Relaxed structures from a DFT study of SiF4 adsorbed on a free monolayer of h-BN

They can include metastable forms and reference structures, such as a clean host or a free molecule. Learned potentials proposed many of the starting structures, and made any amorphous part.

A slab (B25F4N25Si), relaxed in r2SCAN+rVV10 with the first atom held:
55
Lattice="12.5026 0 0 -6.2513 10.8276 0 0 0 17" pbc="T T F"
B 0 1.444 5.028
N 1.252 0.721 5.049
N 3.753 0.721 5.018
N 6.254 0.721 5.027
N 8.754 0.721 5.028
N 11.254 0.721 5.022
B 2.505 1.444 5.025
B 5.003 1.443 5.022
B 7.504 1.443 5.028
B 10.004 1.443 5.025
N 0.002 2.886 5.021
N 2.503 2.886 5.019
N 5.003 2.886 5.024
N 7.504 2.886 5.027
N 10.004 2.886 5.027
B -1.248 3.608 5.025
B 1.252 3.608 5.026
B 3.753 3.608 5.023
B 6.254 3.608 5.026
B 8.754 3.608 5.027
N -1.248 5.052 5.028
N 1.252 5.052 5.031
N 3.753 5.052 5.027
N 6.253 5.052 5.026
N 8.754 5.052 5.027
B -2.498 5.774 5.028
B 0.002 5.774 5.031
B 2.503 5.774 5.03
B 5.003 5.774 5.027
B 7.504 5.774 5.026
N -2.498 7.217 5.027
N 0.002 7.217 5.033
N 2.503 7.217 5.033
N 5.003 7.217 5.027
N 7.504 7.217 5.024
B -3.748 7.939 5.023
B -1.248 7.939 5.03
B 1.252 7.939 5.034
B 3.753 7.939 5.031
B 6.253 7.939 5.023
N -3.749 9.383 5.018
N -1.248 9.383 5.029
N 1.252 9.383 5.033
N 3.753 9.383 5.031
N 6.254 9.383 5.02
B -4.999 10.102 5.026
B -2.498 10.105 5.025
B 0.002 10.105 5.03
B 2.503 10.105 5.031
B 5.003 10.105 5.027
F 1.259 2.198 8.002
F -3.72 10.809 8.001
F 6.227 10.816 8.004
Si 1.255 0.723 8.51
F 1.257 0.723 10.07

A slab (B25F4N25Si), relaxed in r2SCAN+rVV10 with the first atom held:
55
Lattice="12.5026 0 0 -6.2513 10.8276 0 0 0 17" pbc="T T F"
B 0 1.444 5.028
N 1.25 0.722 5.03
N 3.751 0.722 5.019
N 6.251 0.723 5.004
N 8.752 0.722 5.036
N 11.252 0.723 5.02
B 2.5 1.444 5.025
B 5.001 1.444 5.011
B 7.499 1.445 5.012
B 10.004 1.445 5.018
N 0 2.888 5.026
N 2.5 2.888 5.023
N 5.001 2.888 5.012
N 7.501 2.887 5.006
N 10.002 2.888 5.009
B -1.25 3.61 5.018
B 1.25 3.609 5.023
B 3.751 3.609 5.017
B 6.251 3.61 5.01
B 8.752 3.609 5.013
N -1.25 5.053 5.017
N 1.25 5.053 5.019
N 3.751 5.053 5.015
N 6.251 5.053 5.013
N 8.752 5.053 5.017
B -2.501 5.775 5.018
B 0 5.775 5.017
B 2.5 5.775 5.015
B 5.001 5.775 5.014
B 7.502 5.775 5.017
N -2.501 7.219 5.02
N 0 7.219 5.014
N 2.5 7.219 5.011
N 5.001 7.219 5.015
N 7.501 7.219 5.021
B -3.751 7.941 5.022
B -1.25 7.941 5.018
B 1.25 7.94 5.01
B 3.751 7.94 5.011
B 6.251 7.941 5.021
N -3.751 9.384 5.025
N -1.25 9.384 5.017
N 1.25 9.384 5.006
N 3.75 9.384 5.008
N 6.251 9.384 5.025
B -5.001 10.106 5.028
B -2.501 10.106 5.021
B 0 10.106 5.011
B 2.5 10.104 5.013
B 5.001 10.106 5.021
F 7.463 0.039 7.992
F 8.821 2.204 7.989
F 3.766 10.773 7.992
Si 8.767 0.73 8.498
F 8.768 0.732 10.059

A slab (B25F4N25Si), relaxed in r2SCAN+rVV10 with the first atom held:
55
Lattice="12.5026 0 0 -6.2513 10.8276 0 0 0 17" pbc="T T F"
B 0 1.444 5.028
N 1.25 0.723 5.028
N 3.751 0.723 5.029
N 6.252 0.723 5.029
N 8.752 0.722 5.022
N 11.252 0.723 5.024
B 2.501 1.445 5.029
B 5.001 1.444 5.03
B 7.502 1.444 5.026
B 10.002 1.444 5.018
N 0 2.888 5.03
N 2.5 2.888 5.028
N 5.001 2.888 5.029
N 7.502 2.888 5.027
N 10.002 2.888 5.008
B -1.251 3.607 5.027
B 1.251 3.611 5.024
B 3.751 3.61 5.027
B 6.252 3.61 5.029
B 8.752 3.609 5.023
N -1.25 5.054 5.05
N 1.251 5.054 5.008
N 3.751 5.054 5.022
N 6.252 5.054 5.028
N 8.752 5.054 5.029
B -2.502 5.778 5.026
B 0.003 5.776 5.027
B 2.501 5.775 5.018
B 5.001 5.775 5.025
B 7.501 5.776 5.026
N -2.501 7.219 5.007
N 0 7.219 5.029
N 2.501 7.219 5.024
N 5.001 7.219 5.025
N 7.502 7.219 5.023
B -3.751 7.941 5.016
B -1.251 7.941 5.023
B 1.251 7.941 5.027
B 3.751 7.941 5.025
B 6.251 7.941 5.024
N -3.751 9.385 5.021
N -1.25 9.384 5.027
N 1.25 9.384 5.028
N 3.751 9.385 5.025
N 6.251 9.385 5.025
B -5.001 10.107 5.025
B -2.501 10.106 5.026
B 0 10.106 5.029
B 2.501 10.107 5.025
B 5.001 10.106 5.025
F -2.123 3.868 8.017
F 0.217 4.898 8.019
F -1.844 6.409 8.014
Si -1.251 5.059 8.523
F -1.253 5.062 10.083

A slab (B25F4N25Si), relaxed in r2SCAN+rVV10 with the first atom held:
55
Lattice="12.5026 0 0 -6.2513 10.8276 0 0 0 17" pbc="T T F"
B 0 1.444 5.028
N 1.25 0.722 5.026
N 3.751 0.722 5.012
N 6.251 0.722 5.004
N 8.752 0.722 5.01
N 11.252 0.722 5.024
B 2.5 1.444 5.019
B 5.001 1.444 5.007
B 7.502 1.444 5.006
B 10.002 1.442 5.028
N 0 2.888 5.023
N 2.5 2.888 5.017
N 5.001 2.888 5.006
N 7.501 2.888 5.005
B -1.248 3.611 5.028
B 1.25 3.61 5.018
B 3.751 3.61 5.01
B 6.251 3.61 5.005
B 8.75 3.611 5.019
N -1.25 5.053 5.009
N 1.25 5.053 5.012
N 3.751 5.053 5.007
N 6.251 5.053 5.003
N 8.752 5.053 5.004
B -2.501 5.775 5.005
B 0 5.775 5.009
B 2.5 5.775 5.008
B 5.001 5.775 5.005
B 7.501 5.775 5.004
N -2.501 7.219 5.003
N 0 7.219 5.003
N 2.5 7.219 5.005
N 5.001 7.219 5.007
N 7.502 7.219 5.006
B -3.751 7.941 5.006
B -1.25 7.94 5.003
B 1.25 7.94 5.004
B 3.751 7.941 5.008
B 6.251 7.94 5.01
N -3.751 9.384 5.011
N -1.25 9.384 5.003
N 1.25 9.384 5.003
N 3.751 9.384 5.013
N 6.251 9.384 5.017
B -5.001 10.106 5.019
B -2.501 10.106 5.009
B 0 10.106 5.003
B 2.501 10.106 5.009
B 5.001 10.106 5.019
N 10.002 2.888 5.052
F 9.99 1.427 8.031
F -1.216 3.63 8.027
F 8.731 3.651 8.025
Si 10.002 2.904 8.534
F 10.001 2.908 10.094
